Relaxed surfaces of Ag2GeSeS2 (Cmc21)

Miller indices refer to the conventional cell with roughly a = 12.0 Å, b = 7.2 Å, c = 6.7 Å. A slab's termination, or an adsorbate's site, needn't be the most stable one. Unless it was free, the lattice is the bulk crystal's, which may come from another functional.

A (100) slab (8 Ag, 4 Ge, 8 S and 4 Se atoms), relaxed in r2SCAN+rVV10:
24
Lattice="6.6231 0 0 0 7.0706 0 0 0 24.2817" pbc="T T F"
S 5.739 1.55 7.313
S 2.427 5.52 7.313
Ag 3.647 0.474 7.849
Ag 0.335 6.596 7.849
Se 2.114 2.394 9.145
Se 5.425 4.677 9.145
Ge 6.283 2.439 9.232
Ge 2.971 4.631 9.232
Ag 3.239 0.945 11.091
S 5.708 1.413 11.08
S 2.397 5.658 11.08
Ag 6.55 6.126 11.091
S 2.397 2.122 13.202
Ag 6.55 2.59 13.191
Ag 3.239 4.48 13.191
S 5.708 4.948 13.202
Ge 2.971 1.096 15.049
Ge 6.283 5.974 15.049
Se 5.425 1.141 15.136
Se 2.114 5.929 15.136
Ag 0.335 3.061 16.432
Ag 3.647 4.01 16.432
S 2.427 1.985 16.969
S 5.739 5.086 16.969

A (101) slab (16 Ag, 8 Ge, 16 S and 8 Se atoms), relaxed in r2SCAN+rVV10 with the first 20 atoms held:
48
Lattice="7.0706 0 0 0 13.5711 0 0 0 25.1717" pbc="T T F"
S 1.366 6.055 10.381
S 2.169 12.84 10.381
Se 4.636 4.294 11.031
Ag 6.085 6.572 11.049
Se 5.97 11.079 11.031
Ag 4.521 13.357 11.049
Ge 2.375 4.709 11.773
Ge 1.16 11.494 11.773
S 1.366 2.818 12.191
S 2.169 9.603 12.191
Ag 6.085 3.116 12.981
Ag 4.521 9.902 12.981
S 4.901 0.886 13.271
S 5.705 7.671 13.271
Ag 2.549 1.402 13.939
Se 2.435 5.91 13.921
Ag 0.986 8.188 13.939
Se 1.1 12.695 13.921
Ge 4.696 6.325 14.663
Ge 5.91 13.11 14.663
S 5.954 4.236 7.373
S 4.652 11.021 7.373
Se 2.721 2.467 7.844
Se 0.814 9.253 7.844
Ag 5.354 6.352 8.216
Ag 5.252 13.137 8.216
Ag 1.07 4.309 8.612
Ag 2.466 11.094 8.612
Ge 4.739 3.069 8.789
Ge 5.867 9.855 8.789
S 5.939 1.373 9.57
S 4.667 8.158 9.57
Ag 1.402 1.689 9.915
Ag 2.134 8.474 9.915
S 5.859 4.508 15.093
S 4.747 11.293 15.093
Ag 4.552 2.608 16.023
Ag 0.963 5.401 16.041
Ag 6.054 9.393 16.023
Ag 2.572 12.186 16.041
S 2.079 2.792 16.135
S 1.456 9.578 16.135
Se 6.084 0.582 16.878
Se 4.522 7.368 16.878
Ge 1.362 0.977 17.033
Ge 2.173 7.763 17.033
S 1.057 6.469 18.251
S 2.478 13.255 18.251

A (011) slab (20 Ag, 10 Ge, 20 S and 10 Se atoms), relaxed in r2SCAN+rVV10 with the first 21 atoms held:
60
Lattice="9.6881 0 0 0 11.8452 0 0 0 27.0878" pbc="T T F"
Ge 2.282 5.923 11.713
Ag 2.345 1.98 12.034
Ag 2.345 9.866 12.034
Se 0.051 5.923 12.637
S 0.057 1.854 13.032
S 0.057 9.991 13.032
Ge 5.433 0 13.299
Ag 5.749 3.943 13.382
Ag 5.749 7.902 13.382
Se 3.921 5.923 13.55
S 4.315 1.854 13.581
S 4.315 9.991 13.581
Ge 9.39 0 14.129
Ag 9.453 3.943 14.451
Ag 9.453 7.902 14.451
Se 7.159 0 15.054
S 7.165 4.068 15.449
S 7.165 7.777 15.449
Ge 2.853 5.923 15.716
Ag 3.169 1.98 15.799
Ag 3.169 9.866 15.799
Ge 1.255 0 8.043
S 4.858 1.794 8.121
S 4.858 10.051 8.121
Ag 7.224 1.598 8.166
Ag 7.224 10.247 8.166
S 9.55 1.792 8.459
S 9.55 10.053 8.459
Se 8.767 5.923 8.589
Ag 0.67 4.003 9.208
Ag 0.67 7.842 9.208
Ge 4.63 0 9.374
Ag 5.027 3.514 9.93
Ag 5.027 8.331 9.93
Se 2.457 0 10.312
S 2.682 4.08 10.589
S 2.682 7.766 10.589
Ag 8.547 1.919 10.804
Ge 8.052 5.923 10.793
Ag 8.547 9.926 10.804
Se 6.445 0 11.103
S 7.021 4.017 11.247
S 7.021 7.828 11.247
Se 1.323 0 15.925
S 1.732 4.042 15.988
S 1.732 7.803 15.988
Ge 6.741 5.923 16.606
Ag 6.991 1.968 16.909
Ag 6.991 9.877 16.909
Se 4.512 5.923 17.43
Ag 9.611 4.216 17.635
Ag 9.611 7.629 17.635
S 4.68 1.943 17.843
S 4.68 9.902 17.843
Ge 0.251 0 18.123
Ge 3.945 0 18.285
S 8.864 1.868 18.5
S 8.864 9.977 18.5
Se 7.974 5.923 18.624
Se 2.09 0 19.678

A (111) slab (12 Ag, 6 Ge, 12 S and 6 Se atoms), relaxed in r2SCAN+rVV10 with the first 12 atoms held:
36
Lattice="6.8975 0 0 3.2734 8.9847 0 0 0 26.9813" pbc="T T F"
Se 8.146 7.514 11.675
Ag 4.818 4.472 11.761
Ag 5.703 8.5 12.268
S 5.916 2.448 12.733
S 4.516 6.474 13.242
Ag 1.419 3.1 13.257
Ge 9.304 6.829 13.681
S 2.732 1.164 14.135
Ge 4.841 1.632 14.45
S 8.229 5.19 14.643
Ag 5.829 5.769 15.247
Se 9.273 8.678 15.306
Se 1.083 2.44 7.094
S 9.077 6.227 8.097
Ag 8.223 8.428 8.246
Ag 6.084 3.443 8.421
S 4.319 1.68 8.614
Ge 2.151 1.993 9.027
Ag 4.163 7.307 9.111
S 5.885 5.483 9.705
Ge 8.063 5.676 9.965
S 1.241 0.421 10.311
Ag 5.669 1.038 10.623
Se 2.321 3.774 10.835
Ag 1.536 0.358 16.188
Se 4.832 3.383 16.217
Ag 2.51 4.769 16.825
S 5.901 7.385 17.272
S 1.206 2.543 17.438
Ag 8.442 8.008 17.705
Ge 6.05 2.694 18.196
Ge 4.728 6.055 18.476
Ag 3.007 1.58 18.631
S 2.657 6.109 18.937
S 5.22 0.995 19.3
Se 5.98 4.554 19.725

A (023) slab (24 Ag, 12 Ge, 24 S and 12 Se atoms), relaxed in r2SCAN+rVV10 with the first 33 atoms held:
72
Lattice="11.8452 0 0 5.9226 12.5041 0 0 0 25.8646" pbc="T T F"
Se 5.923 7.347 10.945
Ag 3.943 3.095 11.025
Ag 7.902 3.095 11.025
Ge 11.845 8.879 10.991
S 9.991 7.728 11.052
S 13.7 7.728 11.052
Ag 7.902 9.174 11.134
Ag 15.788 9.174 11.134
Se 11.845 0.728 11.174
S 4.068 0.658 11.563
S 7.777 0.658 11.563
Ge 5.923 0.097 12.571
Se 11.845 4.349 12.818
Ag 1.98 0.096 12.898
Ag 9.866 0.096 12.898
S 4.068 4.729 12.925
S 7.777 4.729 12.925
Ge 5.923 5.88 12.864
Ag 9.866 6.175 13.006
Ag 13.825 6.175 13.006
Se 11.845 10.234 13.047
S 7.777 10.163 13.436
S 15.913 10.163 13.436
Ge 5.923 9.603 14.443
Se 5.923 1.35 14.69
Ge 11.845 2.882 14.736
S 1.854 1.73 14.797
S 9.991 1.73 14.797
Ag 9.866 9.602 14.771
Ag 13.825 9.602 14.771
Ag 3.943 3.176 14.879
Ag 7.902 3.176 14.879
Se 5.923 7.235 14.919
S 4.104 1.017 7.01
S 7.742 1.017 7.01
Se 11.845 0.73 7.082
S 4.125 6.44 7.587
S 7.72 6.44 7.587
Ge 5.923 1.804 7.754
Ag 2.101 1.92 8.035
Ag 9.744 1.92 8.035
Ag 4.207 8.724 8.255
Ag 7.638 8.724 8.255
Ge 5.923 5.989 8.753
Se 11.845 10.071 8.975
Ge 5.923 11.978 9.006
S 7.845 10.875 9.221
S 15.846 10.875 9.221
Ag 10.217 12.142 9.226
Ag 13.473 12.142 9.226
Ag 9.474 6.075 9.312
Ag 14.217 6.075 9.312
Se 5.923 3.596 9.386
S 1.839 3.688 9.695
S 10.006 3.688 9.695
Ge 11.845 3.073 10.716
S 9.985 7.213 15.364
S 13.705 7.213 15.364
Ge 11.845 6.279 15.826
Ag 3.898 5.945 16.002
Ag 7.948 5.945 16.002
Ag 7.86 12.108 16.07
Ag 15.831 12.108 16.07
Se 5.923 10.428 16.627
Ge 11.845 12.231 16.599
Se 11.845 4.195 16.78
S 10.012 11.085 16.779
S 13.678 11.085 16.779
S 3.966 3.982 17.396
S 7.879 3.982 17.396
Ge 5.923 3.183 17.66
Se 5.923 1.098 18.61

A (110) slab (8 Ag, 4 Ge, 8 S and 4 Se atoms), relaxed in r2SCAN+rVV10:
24
Lattice="6.6231 0 0 0 6.8975 0 0 0 24.718" pbc="T T F"
Se 2.11 1.131 6.936
S 5.748 5.643 7.191
Ge 0.097 0.546 7.788
Ag 3.406 6.035 7.997
S 5.677 1.928 9.092
Ag 6.618 4.295 9.151
Ag 3.13 1.762 9.316
S 2.482 4.252 9.509
Ag 6.573 0.9 11.207
S 2.431 0.528 11.413
Ge 2.982 5.304 11.361
Se 5.451 5.307 11.414
S 5.742 2.044 13.305
Se 2.14 4.163 13.304
Ge 6.294 4.166 13.357
Ag 3.261 1.673 13.511
S 5.794 5.217 15.209
Ag 6.441 0.81 15.402
S 2.366 0.644 15.626
Ag 3.307 5.175 15.567
Ag 0.094 3.435 16.721
Ge 3.408 2.026 16.93
S 2.437 3.827 17.527
Se 5.422 1.441 17.782

A (112) slab (16 Ag, 8 Ge, 16 S and 8 Se atoms), relaxed in r2SCAN+rVV10 with the first 19 atoms held:
48
Lattice="6.8975 0 0 -0.3506 13.8313 0 0 0 25.7877" pbc="T T F"
S 1.332 0.804 11.017
Ag 1.194 9.558 10.966
S 2.292 7.329 11.231
Ag 5.829 1.156 11.777
Ag 4.692 7.777 11.937
Se 4.522 12.464 11.869
S 6.005 5.66 12.141
Ge 1.217 6.001 12.59
Ag 2.079 13.206 12.748
Se 2.376 3.89 12.773
S 0.892 10.974 13.014
Ge 5.68 11.168 13.545
Ag 4.818 4.228 13.873
S 4.605 9.305 13.925
S 5.916 1.999 14.138
Ag 2.205 9.657 14.684
Ag 1.419 2.447 14.845
Se 1.248 7.134 14.776
S 2.732 0.33 15.048
S 0.829 7.877 7.177
S 4.398 6.155 8.034
Ge 5.94 7.589 8.19
S 5.619 12.49 8.242
Se 1.183 3.809 8.79
Ag 1.911 6.345 8.891
Ag 5.021 0.675 9.047
S 2.427 10.774 9.059
Ag 0.997 12.705 9.444
Ge 4.45 11.26 9.609
Ag 5.839 4.883 9.672
Se 5.68 9.202 10.024
S 4.478 2.675 10.188
Ge 2.28 2.753 10.508
Ge 4.873 0.674 15.558
Ag 5.75 7.897 15.702
Se 5.602 12.296 15.672
S 4.472 5.685 15.927
Ag 1.357 12.162 15.989
Ge 2.355 5.856 16.475
Ag 4.241 10.25 16.759
Ag 5.593 3.734 16.883
S 1.225 4.03 16.954
Ag 3.048 2.579 17.407
Se 5.169 1.317 17.804
S 2.087 10.824 17.873
Ge 1.001 8.975 17.953
S 5.813 8.716 18.127
Se 2.457 7.24 18.444
